Relaxed structures from a DFT study of a vacancy of O next to a vacancy of O in Y2O3 (Ia-3)

They can include metastable forms, forms that only their symmetry keeps from distorting, and reference structures, such as a clean host or a free molecule. Many lattices were held, and may come from another functional. Learned potentials proposed many of the starting structures, and made any amorphous part.

A supercell with the defect (94 O and 64 Y atoms, charge -1, net moment 1 μB), relaxed in HSE06:
158
Lattice="0 -10.6089 -10.6089 -10.6089 10.6089 0 10.6089 0 -10.6089" pbc="T T T"
O 6.794 -6.685 -20.175
O 9.568 -9.114 -19.844
O 1.379 -1.043 -19.733
Y 7.615 -5.293 -18.583
Y -2.3 0.002 -18.569
Y 5.302 -2.657 -18.216
Y 0.003 2.66 -18.225
O 9.231 -6.339 -17.41
O 3.918 -4.262 -17.401
O 1.387 1.055 -17.415
O 6.351 -6.79 -17.297
O 1.036 -3.815 -17.318
O -1.037 -1.489 -17.319
O 6.797 -3.923 -16.958
O 3.809 -1.376 -16.954
O -1.485 1.388 -16.972
Y 7.952 -7.614 -15.913
Y 5.294 -5.307 -15.903
Y 2.641 -3.006 -15.909
Y -2.641 -2.298 -15.91
Y -5.294 0.002 -15.903
Y 0.003 0.001 -15.918
Y 5.304 -0.005 -15.912
Y 2.653 2.307 -15.918
O 3.806 -6.678 -14.865
O 9.119 -3.922 -14.867
O -3.806 1.373 -14.865
O -1.486 -3.928 -14.833
O 1.487 -1.376 -14.832
O 1.393 -4.295 -14.521
O 4.264 -3.803 -14.529
O -4.264 -1.501 -14.529
O 6.354 -1.485 -14.529
O -1.393 -1.01 -14.522
O 1.057 1.502 -14.541
O -1.047 3.813 -14.536
O 3.923 -9.565 -14.424
O 6.686 -6.349 -14.424
O 3.937 1.051 -14.429
Y 5.305 -7.957 -13.605
Y -0.002 -2.651 -13.605
Y -2.33 -5.323 -13.266
Y 2.331 0.019 -13.267
Y 7.609 0.005 -13.258
Y -2.301 5.304 -13.263
Y 2.953 -5.248 -13.232
Y -2.952 -0.058 -13.231
Y 0.005 -7.949 -12.916
Y -5.306 -2.654 -12.907
Y 5.306 -2.65 -12.908
Y -0.004 2.645 -12.916
O 1.405 -6.409 -12.096
O -3.926 -4.269 -12.092
O 6.705 -4.257 -12.101
O -6.705 -1.048 -12.101
O 3.926 -1.037 -12.092
O -1.405 1.105 -12.096
O 1.38 4.248 -12.099
O 4.269 -6.79 -11.985
O -4.269 1.485 -11.985
O 6.356 1.499 -11.99
O 4.254 3.805 -11.99
O -1.036 6.796 -11.991
O 1.494 -9.243 -11.652
O -1.473 -6.651 -11.655
O 6.8 -1.376 -11.652
O 1.473 1.346 -11.656
O -1.494 3.939 -11.652
O 3.885 -3.929 -11.627
O -3.886 -1.376 -11.626
Y 2.662 -7.616 -10.61
Y -5.301 -5.3 -10.604
Y 0.073 -5.269 -10.632
Y -2.659 -2.919 -10.607
Y 2.659 -2.385 -10.607
Y -7.959 -2.303 -10.611
Y -5.32 0.011 -10.612
Y -0.073 -0.036 -10.633
Y 5.301 -0.005 -10.604
Y -2.662 2.312 -10.61
Y 7.965 2.319 -10.61
Y 2.644 2.986 -10.609
Y -5.288 5.293 -10.612
Y -0.001 5.301 -10.613
Y -2.65 7.607 -10.612
O -6.802 1.38 -9.552
O 3.816 1.38 -9.566
O -3.808 3.925 -9.552
O 1.492 6.681 -9.575
O -1.491 9.232 -9.575
O 1.534 -3.944 -9.487
O -1.532 -1.362 -9.488
O 1.069 -6.8 -9.226
O -1.369 -4.244 -9.169
O -4.281 -3.829 -9.217
O -6.359 -1.493 -9.224
O 4.281 -1.476 -9.217
O 1.37 -1.061 -9.17
O -1.069 1.495 -9.227
O 1.041 3.81 -9.234
O -4.25 6.798 -9.224
O -3.938 1.047 -9.113
O 6.693 1.054 -9.122
O -6.671 4.258 -9.113
O 3.916 4.251 -9.121
O -1.379 6.347 -9.124
Y 0.001 -2.652 -8.315
Y -5.304 2.652 -8.3
Y 5.305 2.652 -8.305
Y 0 7.957 -8.317
Y -7.609 -0.001 -7.955
Y 2.994 -0.011 -7.974
Y -2.999 5.305 -7.956
Y 2.3 5.302 -7.96
Y 2.321 -5.318 -7.937
Y -2.32 0.013 -7.936
Y -0.002 2.645 -7.616
Y -5.301 7.961 -7.607
O -3.93 -1.046 -6.783
O 1.378 1.034 -6.801
O -1.388 4.25 -6.806
O -6.678 6.35 -6.783
O -3.918 9.566 -6.792
O 1.04 -3.812 -6.668
O -1.04 -1.492 -6.668
O -6.344 1.489 -6.682
O 4.259 1.486 -6.689
O -4.265 3.816 -6.682
O 1.485 3.916 -6.362
O 3.812 -1.382 -6.349
O -1.484 1.383 -6.335
O -9.124 3.922 -6.335
O -3.81 6.681 -6.345
Y -0.003 -5.303 -5.305
Y -2.651 -2.304 -5.302
Y 0.003 -0.002 -5.304
Y 2.657 2.309 -5.304
Y -2.653 2.998 -5.309
Y -5.304 5.309 -5.303
Y -0.002 5.304 -5.308
Y -7.957 7.609 -5.302
O 1.49 -1.383 -4.258
O -3.813 1.379 -4.262
O -6.795 3.925 -4.261
O 1.047 1.491 -3.927
O -1.057 3.802 -3.932
O -6.354 6.789 -3.92
O -1.379 -1.041 -3.806
O -3.935 4.253 -3.82
O -9.23 6.346 -3.806
Y 0 -2.652 -3.001
Y -5.305 2.652 -3.001
Y 2.301 0 -2.654
Y -7.609 5.299 -2.649
O -1.38 1.056 -1.49
O -9.573 9.117 -1.382
O -6.799 6.681 -1.043
Y 0.001 0.004 -0.004
